Relaxed surfaces of S9Al5Ag3 (Cc)

Miller indices refer to the conventional cell with roughly a = 12.6 Å, b = 11.4 Å, c = 11.1 Å, beta = 116.1°. A slab's termination, or an adsorbate's site, needn't be the most stable one. Unless it was free, the lattice is the bulk crystal's, which may come from another functional.

A (001) slab (12 Ag, 20 Al and 36 S atoms), relaxed in r2SCAN+rVV10 with the first 40 atoms held:
68
Lattice="8.4899 0 0 -0.9054 8.4415 0 0 0 34.6041" pbc="T T F"
S 6.824 4.086 12.003
S 4.093 1.339 12.1
S 0.887 6.788 12.18
Ag 5.111 8.245 12.466
Ag 0.169 2.521 12.668
Al 2.69 5.168 12.69
S 4.203 6.309 13.879
S 7.844 0.553 14.047
S 2.058 3.47 13.966
Ag 6.012 4.613 14.357
Al 0.174 7.58 14.353
S 2.8 0.139 15.302
S -0.499 5.754 15.433
S 5.108 2.74 15.683
Al 1.002 4.136 15.793
Al 3.465 7.112 15.818
Al 6.934 1.444 15.949
S 5.155 8.035 16.983
S 0.01 2.602 17.079
S 2.74 5.209 17.159
Ag 1.742 0.854 17.445
Ag 6.907 6.378 17.647
Al 4.543 3.589 17.67
S 3.57 1.963 18.858
S 6.164 4.399 18.946
S 0.286 7.398 19.026
Ag 5.45 0.345 19.337
Al 1.876 5.834 19.332
S 1.065 4.016 20.282
S 3.621 6.698 20.412
S 7.215 1.444 20.662
Al 2.693 2.611 20.797
Al 5.389 5.377 20.773
Al -0.697 8.208 20.928
S 1.955 0.833 21.962
S 4.508 3.535 22.139
S 6.809 6.528 22.059
Ag 0.241 4.992 22.425
Al 6.31 1.915 22.649
Ag 2.884 7.709 22.627
S 8.445 0.173 7.202
Al 0.297 7.183 8.2
Ag 4.501 0.883 8.439
S -0.277 5.138 8.771
S 6.155 2.448 8.966
S 2.347 7.435 8.992
Al 7.663 0.75 9.231
Ag 1.537 3.805 9.787
S 5.976 7.376 10.314
S 0.932 1.505 10.445
S 3.61 4.703 10.695
Al 7.499 5.839 10.794
Al 2.668 0.161 10.864
Al 5.101 3.012 10.936
S 7.778 3.114 23.82
S 5.66 0.259 24.01
S 2.227 5.685 23.985
Ag 0.549 0.904 24.32
Al 3.672 4.031 24.367
S 2.547 2.32 25.237
Al 3.939 0.685 25.308
S 7.718 7.073 25.281
Al 7.396 4.755 25.448
S 5.271 4.215 25.947
Al 1.186 6.284 26
Ag 4.347 6.278 26.629
S 0.462 4.462 26.996
S 2.571 7.81 27.024

A (010) slab (12 Ag, 20 Al and 36 S atoms), relaxed in r2SCAN+rVV10:
68
Lattice="11.0847 0 0 5.5458 11.3479 0 0 0 24.0501" pbc="T T F"
S 10.737 0.005 7.034
S 5.528 3.873 7.222
S 5.556 7.492 7.208
S 11.098 7.591 7.224
S 10.817 11.058 7.217
S 11.088 3.893 7.277
Ag 6.664 1.533 7.774
Ag 1.266 1.585 7.834
Al 12.026 5.763 7.832
Al 6.529 5.688 7.871
Ag 6.876 9.855 7.876
S 14 9.422 8.892
Al 15.323 11.281 9.019
Al 4.296 3.742 9.077
Al 9.874 3.732 9.15
Al 4.355 7.769 9.085
Al 9.902 7.76 9.065
Al 9.855 11.241 9.105
S 8.597 1.922 9.179
S 2.808 5.692 9.206
S 8.373 5.705 9.234
S 3.111 1.903 9.33
S 8.536 9.414 9.541
S 5.723 7.666 10.843
S 5.584 3.993 10.884
S 11.128 7.437 10.922
Ag 12.675 9.448 10.967
S 16.428 11.144 11.045
Ag 1.252 1.813 11.085
S 10.971 3.917 11.063
S 10.972 11.346 11.149
Ag 7.037 1.918 11.182
Al 12.385 5.612 11.159
Al 6.863 5.797 11.219
Al 9.632 0.123 12.831
S 13.742 5.672 12.901
Ag 4.267 7.592 12.868
Al 9.616 11.286 12.891
S 8.112 5.47 13.005
Ag 9.567 7.487 12.966
S 8.201 9.591 12.987
S 2.812 1.763 13.128
Ag 4.359 3.774 13.083
S 8.493 1.992 13.207
S 13.899 9.667 13.166
S 11.306 3.74 14.509
S 11.426 7.577 14.72
S 0.058 0.031 14.816
S 5.577 0.018 14.844
Al 12.624 5.568 14.945
S 5.828 7.596 14.871
Al 7.105 9.406 14.9
Al 1.586 2.086 14.985
Al 7.124 2.095 14.965
Al 7.007 5.607 15.031
Al 12.611 9.416 14.973
S 5.684 3.748 15.158
Al 9.299 0.014 16.179
Al 3.711 0.089 16.218
Ag 9.645 4.181 16.174
Ag 9.581 7.259 16.216
Ag 3.895 7.207 16.276
S 8.325 1.818 16.842
S 2.783 1.917 16.826
S 13.586 5.384 16.833
S 13.843 9.547 16.828
S 8.319 9.567 16.774
S 7.967 5.679 17.016

A (11-1) slab (12 Ag, 20 Al and 36 S atoms), relaxed in r2SCAN+rVV10 with the first 23 atoms held:
68
Lattice="8.4899 0 0 -2.715 11.2296 0 0 0 28.5143" pbc="T T F"
Al -0.066 9.787 11.498
S 6.207 1.296 12.142
S 5.192 5.121 12.555
S 4.136 8.781 12.592
Al 4.911 10.854 12.568
Al 5.757 7.275 12.72
S 1.8 6.295 13.323
S 0.745 9.789 13.549
Ag 4.284 0.911 13.673
S 2.456 2.66 13.739
Al 3.366 4.758 13.828
S 7.5 3.582 14.686
S -1.759 7.578 14.712
S -2.697 11.214 14.833
Ag 0.069 5.812 15.042
Al -0.883 9.597 15.033
Al 0.731 2.277 15.135
S 4.24 4.82 15.946
S 5.191 1.27 16.043
S 3.085 8.938 16.005
Al 5.929 3.36 16.227
Ag 4.851 7.255 16.368
Al 3.99 10.918 16.506
S 2.035 0.607 6.697
S 0.003 7.546 7.214
S 0.793 3.856 7.502
Ag 0.294 9.978 7.928
Al 1.144 5.964 8.144
S 5.213 8.836 8.139
Al 2.179 2.134 8.171
S 6.012 5.216 8.32
S 6.737 1.542 8.539
Ag -2.366 11.207 8.507
Al 6.694 7.335 8.6
Al 7.436 3.624 8.988
S 3.551 2.537 9.85
S 2.35 6.428 9.875
S 1.608 10.144 10.025
Al 5.243 0.995 10.13
Ag 3.849 8.681 10.126
Ag 4.41 4.961 10.21
S -0.313 3.996 11.081
S -0.957 7.578 11.051
S -1.833 11.124 11.162
Ag 1.519 2.352 11.37
Al 0.759 5.914 11.396
S -0.201 9.824 17.187
S 1.447 2.453 17.252
S 0.722 6.314 17.435
Al 1.565 8.442 17.596
Ag 3.427 0.903 17.847
Ag 2.624 4.676 17.936
S 6.669 3.722 18.433
S 4.751 11.213 18.561
S 5.927 7.413 18.655
Al -0.104 1.978 18.812
Al -0.816 6.005 19.116
Al 3.932 6.956 19.431
Ag -1.73 9.832 19.379
Al 4.705 3.363 19.581
S 2.495 8.586 19.647
S 4.398 1.286 20.178
S 3.435 4.978 20.328
Al 2.249 0.841 20.776
S 0.768 2.441 20.753
Ag 0.182 8.073 20.985
S -0.305 5.702 21.133
S -0.848 10.17 21.678
